Relaxed surfaces of CsCu3Co4Ge2O12 (P321)

Miller indices refer to the conventional cell with roughly a = 4.9 Å, c = 12.8 Å. A slab's termination, or an adsorbate's site, needn't be the most stable one. Unless it was free, the lattice is the bulk crystal's, which may come from another functional.

A (0001) slab (8 Co, 2 Cs, 6 Cu, 4 Ge and 24 O atoms), relaxed in r2SCAN+U:
44
Lattice="4.9234 0 0 0 8.5276 0 0 0 29.1949" pbc="T T F"
Cs 4.914 0.025 8.493
O 3.288 0 10.798
O 0.819 1.403 10.798
O 3.287 2.832 10.775
O 0.82 4.253 10.772
O 3.276 5.703 10.773
O 0.821 7.123 10.794
Ge 4.92 5.669 11.617
Ge 2.467 1.436 11.659
Co 4.92 2.846 11.746
Co 2.46 4.265 11.73
Co 2.466 7.102 11.762
Co 0.003 8.525 11.794
O 1.65 2.834 12.728
O 4.11 4.276 12.721
O 1.622 5.683 12.723
O 4.111 7.08 12.746
O 1.657 0.019 12.753
O 4.085 1.424 12.75
Cu 1.651 0.003 14.614
Cu 4.1 1.423 14.608
Cu 1.638 2.841 14.587
Cu 4.113 4.261 14.581
Cu 1.635 5.697 14.586
Cu 4.096 7.095 14.609
O 1.623 2.84 16.444
O 4.119 4.245 16.442
O 1.649 5.711 16.449
O 4.112 1.43 16.467
O 4.083 7.108 16.472
O 1.648 8.515 16.474
Co 2.459 1.418 17.449
Co 2.464 4.267 17.401
Co 0.004 5.689 17.433
Ge 0.005 2.828 17.536
Co 4.921 8.526 17.465
Ge 2.458 7.122 17.578
O 3.282 0.01 18.423
O 0.826 1.432 18.42
O 3.281 2.861 18.397
O 0.827 4.263 18.397
O 3.283 5.668 18.401
O 0.814 7.089 18.422
Cs 2.452 4.239 20.702

A (11-21) slab (20 Co, 5 Cs, 15 Cu, 10 Ge and 60 O atoms), relaxed in r2SCAN+U with the first 41 atoms held:
110
Lattice="8.5276 0 0 4.2638 13.0492 0 0 0 28.7526" pbc="T T F"
Co 5.685 0.935 12.319
Co 8.528 0.927 12.318
Ge 2.843 1.047 12.341
Cs 8.528 4.435 12.992
O 9.95 9.059 13.025
O 4.28 9.053 13.054
O 7.09 9.053 13.052
O 1.418 1.731 13.31
O 4.267 1.731 13.31
O 7.107 1.732 13.304
Cu 4.264 10.881 13.399
Cu 7.103 10.882 13.392
Cu 9.953 10.882 13.392
Ge 5.685 7.822 13.642
Co 2.843 7.935 13.664
Co 8.528 7.942 13.665
O 7.105 12.713 13.727
O 4.248 12.707 13.756
O 9.966 12.708 13.754
O 4.26 6.828 14.289
O 7.11 6.828 14.289
O 9.949 6.829 14.283
Co 1.421 0.471 14.737
Co 4.264 0.463 14.735
Ge 7.106 0.583 14.758
Cs 4.264 3.97 15.409
O 5.686 8.594 15.443
O 2.826 8.589 15.469
O 8.543 8.589 15.471
O 2.843 1.268 15.721
O 5.681 1.267 15.727
O 8.531 1.267 15.728
Cu 5.689 10.418 15.81
Cu 8.528 10.417 15.816
Cu 11.366 10.418 15.81
Ge 9.949 7.358 16.06
Co 4.264 7.478 16.083
Co 7.106 7.47 16.081
O 11.369 12.248 16.144
O 5.702 12.243 16.171
O 8.512 12.243 16.173
O 4.296 9.947 8.213
O 7.074 9.956 8.211
O 9.95 9.961 8.271
Cu 9.973 11.749 8.627
Cu 4.266 11.767 8.59
Cu 7.086 11.766 8.625
O 5.721 0.541 8.901
O 8.499 0.552 8.902
Co 8.521 8.936 8.888
Co 11.369 8.935 8.888
Ge 5.688 8.981 8.935
O 2.842 0.515 8.95
O 4.298 7.795 9.404
O 7.067 7.802 9.4
O 9.948 7.795 9.434
Co 4.27 1.233 9.891
Ge 7.11 1.192 9.928
Co 1.417 1.257 9.892
Cs 4.348 4.952 10.528
O 8.527 9.49 10.643
O 11.365 9.472 10.646
O 5.681 9.541 10.707
O 2.851 2.127 10.818
O 5.718 2.142 10.768
O 8.493 2.139 10.782
Cu 8.531 11.337 10.905
Cu 11.352 11.283 10.991
Cu 5.695 11.365 11.002
Ge 9.944 8.219 11.233
O 1.425 0.128 11.341
O 4.263 0.107 11.343
Co 4.265 8.382 11.262
Co 7.102 8.378 11.256
O 7.105 0.046 11.381
O 2.854 7.258 11.866
O 5.683 7.279 11.868
O 8.513 7.269 11.87
O 5.686 6.337 16.628
O 2.857 6.363 16.696
O 8.516 6.363 16.708
Ge 2.842 0.087 17.182
Co 9.956 13.046 17.164
Co 12.784 13.037 17.159
O 9.956 8.132 17.829
O 4.309 8.107 17.905
O 7.061 8.116 17.89
O 1.409 0.782 18.139
O 4.275 0.792 18.142
O 7.106 0.843 18.088
Cu 4.269 9.96 18.14
Cu 7.079 9.955 18.118
Cu 9.987 9.979 18.127
Cs 8.588 3.508 18.3
Ge 5.675 6.704 18.425
Co 2.829 6.938 18.462
Co 8.537 6.972 18.466
O 7.105 11.769 18.531
O 4.222 11.762 18.595
O 9.998 11.772 18.608
O 4.252 5.925 19.137
O 9.943 6.004 19.102
O 7.112 5.981 19.161
Co 5.689 12.641 19.559
Co 8.51 12.636 19.554
Ge 11.363 12.901 19.632
O 2.843 0.262 20.478
O 5.652 0.295 20.547
O 8.54 0.261 20.554
Cs 4.097 2.92 20.553

A (11-22) slab (20 Co, 5 Cs, 15 Cu, 10 Ge and 60 O atoms), relaxed in r2SCAN+U with the first 44 atoms held:
110
Lattice="8.5276 0 0 0 13.7282 0 0 0 29.158" pbc="T T F"
O 1.422 6.995 12.786
O 4.28 6.985 12.813
O 7.09 6.985 12.811
Co 1.421 11.968 12.959
Co 4.264 11.961 12.956
Ge 7.106 12.075 13
Ge 5.685 5.67 13.176
Co 0 5.784 13.22
Co 2.843 5.777 13.217
Cu 1.425 8.726 13.469
Cu 4.264 8.724 13.475
Cu 7.103 8.726 13.469
O 1.421 4.58 13.632
O 4.26 4.577 13.638
O 7.11 4.577 13.637
O 1.438 10.459 14.146
O 4.248 10.458 14.148
O 7.105 10.469 14.12
O 0.004 12.578 14.074
O 2.843 12.58 14.068
O 5.681 12.578 14.074
Cs 4.264 1.567 14.237
O 0.016 6.102 15.111
O 2.826 6.103 15.109
O 5.686 6.112 15.084
Co 0 11.078 15.254
Co 5.685 11.085 15.257
Ge 2.843 11.192 15.298
Ge 1.421 4.787 15.474
Co 4.264 4.901 15.518
Co 7.106 4.894 15.515
Cu 0 7.841 15.773
Cu 2.839 7.843 15.767
Cu 5.689 7.843 15.767
O 2.846 3.694 15.935
O 5.685 3.697 15.929
O 8.524 3.694 15.936
O 2.842 9.586 16.418
O 5.702 9.576 16.444
O 8.512 9.576 16.446
O 1.418 11.695 16.372
O 4.267 11.695 16.372
O 7.107 11.697 16.366
Cs 0 0.684 16.535
O 4.297 8.727 8.208
O 7.077 8.737 8.208
O 1.421 8.726 8.265
Co 2.838 7.611 8.691
Co 8.521 7.605 8.687
Ge 5.692 7.658 8.751
Cu 1.441 10.425 8.934
Cu 7.09 10.449 8.934
Cu 4.266 10.455 8.895
O 1.423 6.38 9.026
O 4.3 6.399 8.997
O 7.057 6.397 8.991
Cs 4.406 3.573 9.486
O 1.46 12.194 9.513
O 4.23 12.212 9.512
O 7.103 12.168 9.552
O 0 7.834 10.524
O 2.835 7.822 10.523
O 5.684 7.88 10.593
Ge 2.842 12.639 10.648
Co 0.005 12.707 10.612
Co 5.682 12.72 10.618
Ge 1.41 6.484 10.873
Co 4.264 6.647 10.934
Co 7.103 6.632 10.924
Cu 0.001 9.603 11.128
Cu 2.82 9.543 11.181
Cu 5.701 9.621 11.214
O 2.856 5.425 11.322
O 5.679 5.443 11.332
O 8.514 5.421 11.336
O 1.461 13.435 11.644
O 4.224 13.44 11.647
O 7.108 13.414 11.695
O 2.843 11.26 11.875
O 5.688 11.344 11.86
O 8.524 11.322 11.858
Cs 0.027 2.282 12.466
O 1.425 5.227 17.353
O 4.297 5.21 17.426
O 7.072 5.212 17.417
Co 1.424 10.189 17.565
Co 4.254 10.182 17.561
Ge 7.109 10.286 17.605
Ge 5.68 3.75 17.743
Co 2.823 3.949 17.773
Co 0.015 3.966 17.776
Cu 1.443 6.998 17.961
Cu 4.258 6.989 17.982
Cu 7.085 6.982 17.955
O 1.415 2.889 18.196
O 4.254 2.858 18.301
O 7.118 2.873 18.29
O 2.842 10.854 18.632
O 1.456 8.676 18.729
O 4.219 8.675 18.746
O 7.1 8.692 18.667
O 0.011 10.785 18.67
O 5.667 10.796 18.664
Cs 4.262 13.504 19.351
Co 8.52 9.349 19.841
Co 5.693 9.365 19.845
Ge 2.841 9.608 19.987
O 7.106 9.754 20.868
O 4.298 9.858 20.941
O 1.391 9.773 20.957

A (11-20) slab (20 Co, 5 Cs, 15 Cu, 10 Ge and 60 O atoms), relaxed in r2SCAN+U with the first 37 atoms held:
110
Lattice="8.5276 0 0 0 12.8149 0 0 0 27.8891" pbc="T T F"
O 1.418 3.812 12.314
O 4.267 3.812 12.314
O 7.107 3.812 12.308
O 1.421 9.003 12.308
O 4.26 9.003 12.314
O 7.11 9.003 12.314
Cu 0 0 13.137
Cu 2.839 0 13.13
Cu 5.689 0 13.13
O 2.842 1.861 13.113
O 5.702 1.861 13.141
O 8.512 1.861 13.143
O 0.016 10.954 13.143
O 2.826 10.954 13.141
O 5.686 10.954 13.113
Co 1.421 2.844 13.953
Co 4.264 2.836 13.953
Ge 7.106 2.958 13.953
Cs 4.264 6.407 13.953
Ge 1.421 9.857 13.953
Co 4.264 9.979 13.953
Co 7.106 9.971 13.953
O 0.004 3.812 14.776
O 2.843 3.812 14.769
O 5.681 3.812 14.775
O 2.846 9.003 14.775
O 5.685 9.003 14.769
O 8.524 9.003 14.776
Cu 1.425 0 15.592
Cu 4.264 0 15.598
Cu 7.103 0 15.592
O 1.438 1.861 15.603
O 4.248 1.861 15.604
O 7.105 1.861 15.575
O 1.422 10.954 15.575
O 4.28 10.954 15.604
O 7.09 10.954 15.603
Cu 0 0 8.245
O 5.725 1.853 8.215
O 8.5 1.856 8.212
O 0.028 10.959 8.212
O 2.803 10.962 8.215
Cu 2.815 0.004 8.284
O 2.842 1.828 8.268
O 5.685 10.987 8.268
Cu 5.712 12.811 8.284
Co 1.414 2.728 9.062
Co 4.27 2.705 9.065
Ge 7.113 2.682 9.107
Ge 1.414 10.133 9.107
Co 4.258 10.11 9.065
Co 7.114 10.087 9.062
O 2.85 3.744 9.817
O 5.713 3.753 9.77
O 8.495 3.753 9.774
O 0.033 9.062 9.774
O 2.815 9.062 9.77
O 5.677 9.071 9.817
Cs 4.264 6.407 10.027
Cu 4.264 0 10.606
Cu 1.43 0.038 10.699
O 7.105 1.81 10.744
O 1.421 1.88 10.692
O 4.263 1.86 10.698
O 7.106 10.935 10.692
O 1.422 11.005 10.744
O 4.264 10.955 10.698
Cu 7.098 12.777 10.699
Co 5.689 2.845 11.507
Co 8.523 2.851 11.504
Ge 2.838 2.971 11.516
Ge 5.689 9.844 11.516
Co 0.004 9.964 11.504
Co 2.838 9.97 11.507
Cs 0 6.407 13.175
Co 5.689 2.839 16.429
Co 8.517 2.832 16.428
Ge 2.839 2.943 16.436
Ge 5.688 9.872 16.436
Co 0.011 9.983 16.428
Co 2.838 9.976 16.429
O 1.397 3.797 17.243
O 4.276 3.802 17.237
O 7.105 3.839 17.189
O 1.422 8.976 17.189
O 4.252 9.013 17.237
O 7.131 9.018 17.243
Cu 0 0 17.953
Cu 5.711 0.009 17.956
O 2.836 1.853 18.016
O 5.691 10.962 18.016
Cu 2.816 12.806 17.956
O 8.479 1.846 18.072
O 5.722 1.858 18.086
O 0.049 10.969 18.072
O 2.806 10.957 18.086
Cs 0 6.407 18.363
Co 1.422 2.888 18.861
Co 4.237 2.903 18.857
Ge 7.085 3.109 18.878
Ge 1.443 9.706 18.878
Co 4.291 9.912 18.857
Co 7.105 9.927 18.861
O 2.829 3.733 19.641
O 5.699 9.082 19.641
O 5.662 3.741 19.72
O 8.518 3.702 19.727
O 0.01 9.113 19.727
O 2.865 9.074 19.72
Cs 4.264 6.407 20.184

A (11-23) slab (20 Co, 5 Cs, 15 Cu, 10 Ge and 60 O atoms), relaxed in r2SCAN+U with the first 51 atoms held:
110
Lattice="8.5276 0 0 4.2638 14.7906 0 0 0 29.1843" pbc="T T F"
O 4.28 4.979 12.481
O 7.09 4.98 12.48
O 9.95 4.994 12.456
O 4.267 11.537 12.463
O 7.107 11.54 12.457
O 9.945 11.537 12.462
Ge 5.685 3.624 12.635
Co 2.843 3.723 12.692
Co 8.528 3.73 12.696
O 1.421 2.476 12.916
O 4.26 2.473 12.921
O 7.11 2.473 12.921
Cs 8.528 14.196 13.046
Cu 4.264 6.594 13.405
Cu 7.103 6.597 13.399
Cu 9.953 6.597 13.399
Co 4.264 9.873 13.395
Co 9.949 9.879 13.399
Ge 7.106 9.979 13.456
O 4.248 8.203 14.339
O 7.105 8.218 14.314
O 9.966 8.204 14.337
O 8.543 3.75 14.614
O 2.826 3.751 14.612
O 5.686 3.764 14.589
O 5.681 10.308 14.595
O 8.531 10.308 14.596
O 11.37 10.311 14.59
Ge 1.421 2.394 14.768
Co 4.264 2.5 14.829
Co 7.106 2.494 14.825
O 5.685 1.247 15.049
O 2.846 1.244 15.054
O 8.524 1.243 15.054
Cs 4.264 12.967 15.178
Cu 2.839 5.368 15.532
Cu 5.689 5.368 15.532
Cu 8.528 5.365 15.538
Co 8.528 8.643 15.528
Co 5.685 8.65 15.532
Ge 2.843 8.749 15.589
O 2.842 6.989 16.447
O 5.702 6.975 16.47
O 8.512 6.974 16.472
O 1.422 2.535 16.722
O 4.28 2.521 16.747
O 7.09 2.522 16.745
O 4.267 9.079 16.729
O 7.107 9.082 16.723
O 9.945 9.079 16.728
Ge 5.685 1.165 16.901
O 4.295 7.512 8.272
O 7.077 7.511 8.254
O 9.945 7.495 8.321
Cs 4.504 2.329 8.506
Co 2.834 6.323 8.54
Co 8.52 6.306 8.525
O 9.954 5.038 8.648
O 4.299 5.08 8.616
O 7.048 5.061 8.61
Ge 5.693 6.362 8.607
Cu 4.261 9.122 9.217
Cu 7.089 9.1 9.231
Cu 9.968 9.077 9.248
O 7.101 10.715 10.099
O 4.223 10.777 10.097
O 9.991 10.753 10.092
O 2.835 6.187 10.377
O 8.525 6.192 10.38
Ge 1.409 4.81 10.488
O 5.686 6.23 10.454
Co 7.103 4.943 10.563
Co 4.263 4.961 10.579
O 2.857 3.686 10.752
O 5.678 3.698 10.773
O 8.515 3.672 10.77
Cu 2.819 7.789 11.28
Cu 8.526 7.84 11.252
Cu 5.707 7.852 11.336
Co 8.526 11.041 11.257
Ge 11.365 10.971 11.304
Co 5.689 11.052 11.265
Cs 8.52 0.373 11.685
O 2.845 9.38 12.21
O 8.515 9.432 12.206
O 5.696 9.46 12.211
Co 2.83 1.214 16.923
Co 8.546 1.226 16.925
O 1.415 0.095 17.163
O 4.285 0.142 17.332
O 7.098 0.13 17.283
Cu 1.437 4.192 17.587
Cu 4.247 4.2 17.576
Cu 7.106 4.191 17.553
Co 4.256 7.413 17.675
Co 9.957 7.401 17.672
Ge 7.096 7.494 17.721
O 7.108 5.755 18.527
O 4.227 5.734 18.595
O 9.98 5.732 18.598
Cs 8.717 10.931 18.718
O 2.835 7.898 18.828
O 5.675 7.82 18.861
O 8.535 7.833 18.854
Co 5.686 6.223 19.79
Co 8.522 6.232 19.793
Ge 2.843 6.494 19.997
O 7.104 6.426 20.862
O 4.302 6.476 20.965
O 9.907 6.497 20.964

A (11-23) slab (20 Co, 5 Cs, 15 Cu, 10 Ge and 60 O atoms), relaxed in r2SCAN+U with the first 51 atoms held:
110
Lattice="8.5276 0 0 4.2638 14.7906 0 0 0 29.1843" pbc="T T F"
O 4.28 4.979 12.481
O 7.09 4.98 12.48
O 9.95 4.994 12.456
O 4.267 11.537 12.463
O 7.107 11.54 12.457
O 9.945 11.537 12.462
Ge 5.685 3.624 12.635
Co 2.843 3.723 12.692
Co 8.528 3.73 12.696
O 1.421 2.476 12.916
O 4.26 2.473 12.921
O 7.11 2.473 12.921
Cs 8.528 14.196 13.046
Cu 4.264 6.594 13.405
Cu 7.103 6.597 13.399
Cu 9.953 6.597 13.399
Co 4.264 9.873 13.395
Co 9.949 9.879 13.399
Ge 7.106 9.979 13.456
O 4.248 8.203 14.339
O 7.105 8.218 14.314
O 9.966 8.204 14.337
O 8.543 3.75 14.614
O 2.826 3.751 14.612
O 5.686 3.764 14.589
O 5.681 10.308 14.595
O 8.531 10.308 14.596
O 11.37 10.311 14.59
Ge 1.421 2.394 14.768
Co 4.264 2.5 14.829
Co 7.106 2.494 14.825
O 5.685 1.247 15.049
O 2.846 1.244 15.054
O 8.524 1.243 15.054
Cs 4.264 12.967 15.178
Cu 2.839 5.368 15.532
Cu 5.689 5.368 15.532
Cu 8.528 5.365 15.538
Co 8.528 8.643 15.528
Co 5.685 8.65 15.532
Ge 2.843 8.749 15.589
O 2.842 6.989 16.447
O 5.702 6.975 16.47
O 8.512 6.974 16.472
O 1.422 2.535 16.722
O 4.28 2.521 16.747
O 7.09 2.522 16.745
O 4.267 9.079 16.729
O 7.107 9.082 16.723
O 9.945 9.079 16.728
Ge 5.685 1.165 16.901
O 4.297 7.514 8.27
O 7.077 7.511 8.256
O 9.943 7.495 8.318
Cs 4.494 2.335 8.498
Co 2.834 6.323 8.537
Co 8.52 6.305 8.526
O 9.953 5.037 8.648
O 4.299 5.081 8.616
O 7.048 5.061 8.61
Ge 5.693 6.363 8.607
Cu 4.261 9.122 9.217
Cu 7.09 9.101 9.231
Cu 9.967 9.076 9.246
O 7.103 10.716 10.098
O 4.221 10.779 10.095
O 9.991 10.751 10.093
O 2.835 6.186 10.38
O 8.525 6.192 10.379
Ge 1.411 4.814 10.487
O 5.686 6.229 10.454
Co 7.103 4.943 10.563
Co 4.263 4.961 10.578
O 2.857 3.685 10.752
O 5.678 3.696 10.772
O 8.517 3.672 10.77
Cu 8.526 7.843 11.247
Cu 2.821 7.789 11.28
Cu 5.706 7.851 11.336
Co 8.525 11.039 11.258
Ge 11.366 10.971 11.304
Co 5.688 11.055 11.264
Cs 8.527 0.438 11.579
O 2.845 9.38 12.21
O 8.516 9.433 12.206
O 5.697 9.458 12.213
Co 2.83 1.214 16.923
Co 8.545 1.226 16.925
O 1.415 0.095 17.165
O 4.285 0.139 17.331
O 7.098 0.13 17.286
Cu 1.436 4.193 17.587
Cu 4.248 4.2 17.575
Cu 7.106 4.192 17.553
Co 4.256 7.413 17.674
Co 9.956 7.403 17.672
Ge 7.097 7.494 17.72
O 7.109 5.756 18.528
O 4.229 5.733 18.595
O 9.978 5.733 18.599
Cs 8.662 11.021 18.6
O 2.836 7.897 18.827
O 5.675 7.82 18.86
O 8.535 7.835 18.854
Co 5.686 6.224 19.79
Co 8.523 6.234 19.792
Ge 2.843 6.495 19.996
O 7.104 6.423 20.86
O 4.304 6.477 20.964
O 9.907 6.496 20.963

A (10-10) slab (12 Co, 3 Cs, 9 Cu, 6 Ge and 36 O atoms), relaxed in r2SCAN+U:
66
Lattice="4.9234 0 0 0 12.8149 0 0 0 27.7838" pbc="T T F"
O 3.453 9.161 8.047
O 1.438 10.944 8.102
O 3.35 3.727 8.212
Cu 1.459 0.006 8.328
O 1.53 1.813 8.271
Co 4.869 2.845 8.347
Ge 0.003 9.963 8.437
Cs 2.814 6.356 9.344
Co 2.44 2.833 9.584
O 0.822 3.827 9.62
O 0.883 8.954 9.636
Co 2.466 10.003 9.566
Cu 4.118 0.056 9.687
O 4.085 1.887 9.681
O 4.066 11.025 9.679
Cu 1.616 0.017 11.027
O 3.289 9.027 10.996
O 1.648 10.943 11.037
O 1.596 1.887 11.083
Ge 4.917 2.995 11.085
O 3.28 3.837 11.063
Co 0.006 9.969 11.075
Cu 4.1 0.012 12.467
O 4.101 1.876 12.475
Co 2.457 2.863 12.482
O 0.824 3.837 12.505
O 0.82 8.996 12.457
Ge 2.465 9.856 12.455
O 4.091 10.955 12.459
Cu 1.646 0 13.892
O 1.653 1.866 13.929
Co 0.001 2.844 13.905
O 3.289 3.823 13.922
Cs 0.001 6.407 13.892
O 3.289 8.992 13.862
Co 0.001 9.971 13.879
O 1.653 10.949 13.855
O 4.091 1.86 15.325
Ge 2.465 2.958 15.329
O 0.82 3.819 15.327
O 0.824 8.978 15.279
Co 2.457 9.952 15.302
O 4.101 10.939 15.309
Cu 4.1 12.803 15.317
O 1.648 1.872 16.747
Co 0.006 2.845 16.709
O 3.28 8.978 16.721
Ge 4.917 9.82 16.698
O 1.596 10.927 16.7
O 3.289 3.788 16.788
Cu 1.616 12.798 16.757
O 4.066 1.79 18.105
O 0.883 3.861 18.147
O 4.085 10.928 18.103
Cu 4.118 12.759 18.097
Co 2.466 2.812 18.217
O 0.822 8.988 18.164
Co 2.44 9.982 18.2
Cs 2.814 6.459 18.439
Ge 0.003 2.852 19.346
Co 4.869 9.97 19.436
O 1.53 11.002 19.513
Cu 1.459 12.809 19.456
O 3.35 9.088 19.572
O 1.438 1.871 19.682
O 3.453 3.654 19.736

A (01-11) slab (12 Co, 3 Cs, 9 Cu, 6 Ge and 36 O atoms), relaxed in r2SCAN+U with the first 26 atoms held:
66
Lattice="4.9234 0 0 -2.4617 13.5057 0 0 0 29.5794" pbc="T T F"
Ge 0 4.602 12.506
O 1.651 13.081 12.663
O 1.622 3.56 12.853
Co 0 12.161 12.986
O -1.639 11.235 13.298
Cu 1.639 1.796 13.443
O 0.822 5.862 13.588
Co 2.462 4.942 13.89
O 1.65 0.035 14.043
Cs 0 8.772 14.114
O 4.111 4.004 14.185
Co 2.462 12.602 14.337
O 0.822 11.682 14.64
Cu 4.101 2.242 14.785
O 3.285 6.308 14.93
Co 0 5.383 15.241
O 4.084 0.478 15.375
O 1.651 4.463 15.564
Ge 0 12.942 15.722
O -1.645 12.132 15.992
Cu 1.646 2.692 16.137
O 0.816 6.758 16.281
Ge 2.462 5.948 16.551
O 1.651 0.922 16.709
O -0.839 4.907 16.899
Co 0 0.001 17.032
O 0.983 3.879 8.093
O 3.891 2.213 8.726
Ge 2.459 3.265 8.717
Cu 3.927 0.502 9.529
O 3.338 4.59 9.553
Co 0.003 3.576 9.8
O 1.568 12.239 10.048
O 1.6 2.637 10.232
Cs 2.397 7.501 10.282
Co -0.008 11.303 10.419
O -1.535 10.327 10.624
Cu 1.634 0.898 10.841
O 0.827 4.948 10.86
Co 2.464 4.061 11.233
O -0.848 12.638 11.333
O 4.108 3.135 11.494
Ge 2.472 11.576 11.6
O 0.831 10.754 11.933
Cu 4.099 1.351 12.103
O 3.283 5.431 12.226
O 0.824 12.567 17.328
Cu 4.091 3.135 17.501
O 3.288 7.199 17.68
Co -0.001 6.286 18.016
O 4.116 1.363 18.058
O 1.634 5.322 18.217
Co 2.47 0.429 18.365
Cs 2.317 10.24 18.545
O -1.652 13.058 18.676
Cu 1.71 3.579 18.856
O 0.927 7.557 19.02
Co 2.436 6.63 19.194
O 1.646 1.811 19.407
O -0.904 5.719 19.58
Ge 0.009 0.81 19.868
Cu 4.033 3.953 20.011
O 0.831 13.44 20.008
O 4.034 2.242 20.673
Co 2.452 1.239 20.937
O 0.937 0.414 21.357
